Relaxed surfaces of CuGaO2 (R-3m)

Miller indices refer to the conventional cell with roughly a = 3.0 Å, c = 17.2 Å. A slab's termination, or an adsorbate's site, needn't be the most stable one. Unless it was free, the lattice is the bulk crystal's, which may come from another functional.

A (01-12) slab with H2O added as an adsorbate (6 Cu, 6 Ga, 2 H and 13 O atoms), relaxed in r2SCAN with the first 8 atoms held:
27
Lattice="5.9319 0 0 0 5.9673 0 0 0 20.123" pbc="T T F"
O 0.002 2.741 5.858
O 2.967 2.742 5.858
Ga 1.484 1.718 6.428
Ga 4.45 1.719 6.428
Cu 2.965 4.513 6.401
Cu 5.931 4.513 6.401
O 2.963 0.37 6.797
O 5.929 0.369 6.798
O 4.445 1.963 8.345
O 1.494 2.003 8.354
Ga 2.94 0.739 8.797
Ga 0.016 0.773 8.804
Cu 4.447 3.737 8.822
Cu 1.472 3.781 8.894
O 4.435 5.518 9.269
O 1.467 5.561 9.384
O 5.886 1.318 10.747
O 3.017 1.174 10.776
Ga 4.476 5.93 11.141
Cu 3.013 2.978 11.157
Cu 5.868 3.138 11.168
Ga 1.396 0.155 11.456
O 2.976 4.738 11.81
O 5.86 4.885 11.79
H 2.94 4.749 12.778
O 1.74 0.807 13.15
H 1.048 0.571 13.772

A (01-12) slab with H2O added as an adsorbate (6 Cu, 6 Ga, 2 H and 13 O atoms), relaxed in r2SCAN with the first 8 atoms held:
27
Lattice="5.9319 0 0 0 5.9673 0 0 0 20.123" pbc="T T F"
O 0.002 2.741 5.858
O 2.967 2.742 5.858
Ga 1.484 1.718 6.428
Ga 4.45 1.719 6.428
Cu 2.965 4.513 6.401
Cu 5.931 4.513 6.401
O 2.963 0.37 6.797
O 5.929 0.369 6.798
O 1.482 1.987 8.356
O 4.448 1.972 8.351
Ga 0.006 0.77 8.809
Ga 2.957 0.77 8.809
Cu 1.482 3.765 8.844
Cu 4.447 3.75 8.798
O 4.447 5.529 9.249
O 1.481 5.545 9.31
O 2.983 1.191 10.811
O 5.912 1.19 10.811
Cu 3 3.013 11.208
Cu 5.893 3.012 11.208
Ga 4.446 5.795 11.155
Ga 1.481 5.89 11.273
O 2.98 4.775 11.775
O 5.912 4.775 11.775
O 1.481 0.329 13.416
H 0.719 5.701 13.525
H 2.241 5.7 13.525

A (01-12) slab with NH3 added as an adsorbate (6 Cu, 6 Ga, 3 H, 1 N and 12 O atoms), relaxed in r2SCAN with the first 8 atoms held:
28
Lattice="5.9319 0 0 0 5.9673 0 0 0 20.123" pbc="T T F"
O 0.002 2.741 5.858
O 2.967 2.742 5.858
Ga 1.484 1.718 6.428
Ga 4.45 1.719 6.428
Cu 2.965 4.513 6.401
Cu 5.931 4.513 6.401
O 2.963 0.37 6.797
O 5.929 0.369 6.798
O 1.486 1.971 8.352
O 4.451 1.993 8.355
Ga 2.977 0.767 8.814
Ga 5.917 0.77 8.816
Cu 1.48 3.751 8.786
Cu 4.445 3.773 8.849
O 1.475 5.526 9.244
O 4.442 5.55 9.328
O 0.033 1.211 10.803
O 2.934 1.207 10.798
Ga 1.471 5.793 11.142
Cu 0.035 3.037 11.175
Cu 2.906 3.033 11.173
Ga 4.436 5.912 11.332
O 0 4.786 11.774
O 2.932 4.783 11.776
N 4.43 0.786 13.312
H 4.411 1.803 13.301
H 3.612 0.441 13.801
H 5.256 0.471 13.808

A (01-12) slab with NH3 added as an adsorbate (6 Cu, 6 Ga, 3 H, 1 N and 12 O atoms), relaxed in r2SCAN with the first 8 atoms held:
28
Lattice="5.9319 0 0 0 5.9673 0 0 0 20.123" pbc="T T F"
O 0.002 2.741 5.858
O 2.967 2.742 5.858
Ga 1.484 1.718 6.428
Ga 4.45 1.719 6.428
Cu 2.965 4.513 6.401
Cu 5.931 4.513 6.401
O 2.963 0.37 6.797
O 5.929 0.369 6.798
O 1.487 1.981 8.355
O 4.452 1.976 8.354
Ga 2.961 0.771 8.81
Ga 5.929 0.774 8.813
Cu 4.449 3.749 8.836
Cu 1.479 3.756 8.838
O 1.472 5.539 9.289
O 4.437 5.532 9.277
O 2.976 1.198 10.815
O 5.929 1.202 10.811
Cu 2.965 3.035 11.192
Cu 5.906 3.034 11.213
Ga 4.43 5.82 11.197
Ga 1.462 5.855 11.218
O 2.934 4.803 11.803
O 5.906 4.807 11.804
H 1.965 3.385 13.559
N 1.375 2.587 13.782
H 0.461 2.977 13.985
H 1.726 2.183 14.644

A (01-12) slab with NH3 added as an adsorbate (6 Cu, 6 Ga, 3 H, 1 N and 12 O atoms), relaxed in r2SCAN with the first 8 atoms held:
28
Lattice="5.9319 0 0 0 5.9673 0 0 0 20.123" pbc="T T F"
O 0.002 2.741 5.858
O 2.967 2.742 5.858
Ga 1.484 1.718 6.428
Ga 4.45 1.719 6.428
Cu 2.965 4.513 6.401
Cu 5.931 4.513 6.401
O 2.963 0.37 6.797
O 5.929 0.369 6.798
O 1.482 1.973 8.347
O 4.448 1.995 8.354
Ga 2.975 0.772 8.814
Ga 5.92 0.771 8.813
Cu 1.481 3.753 8.776
Cu 4.447 3.776 8.841
O 1.481 5.525 9.238
O 4.447 5.551 9.328
O 0.034 1.201 10.798
O 2.93 1.201 10.797
Ga 1.481 5.789 11.141
Cu 0.055 3.024 11.183
Cu 2.906 3.024 11.182
Ga 4.446 5.891 11.324
O 0.017 4.774 11.774
O 2.943 4.774 11.774
H 4.463 1.799 13.212
N 4.446 0.784 13.264
H 3.614 0.479 13.754
H 5.263 0.453 13.762

A (01-12) slab (6 Cu, 6 Ga and 12 O atoms), relaxed in r2SCAN with the first 8 atoms held:
24
Lattice="5.9319 0 0 0 5.9673 0 0 0 20.123" pbc="T T F"
O 0.002 2.741 5.858
O 2.967 2.742 5.858
Ga 1.484 1.718 6.428
Ga 4.45 1.719 6.428
Cu 2.965 4.513 6.401
Cu 5.931 4.513 6.401
O 2.963 0.37 6.797
O 5.929 0.369 6.798
O 1.482 1.979 8.355
O 4.448 1.979 8.355
Ga 2.965 0.774 8.812
Ga 5.93 0.774 8.811
Cu 1.482 3.757 8.813
Cu 4.447 3.758 8.811
O 1.481 5.536 9.268
O 4.447 5.536 9.268
O 2.965 1.178 10.825
O 5.931 1.178 10.825
Cu 2.963 3.002 11.222
Cu 5.93 3.002 11.222
Ga 1.48 5.797 11.195
Ga 4.446 5.797 11.194
O 2.963 4.774 11.765
O 5.928 4.773 11.765
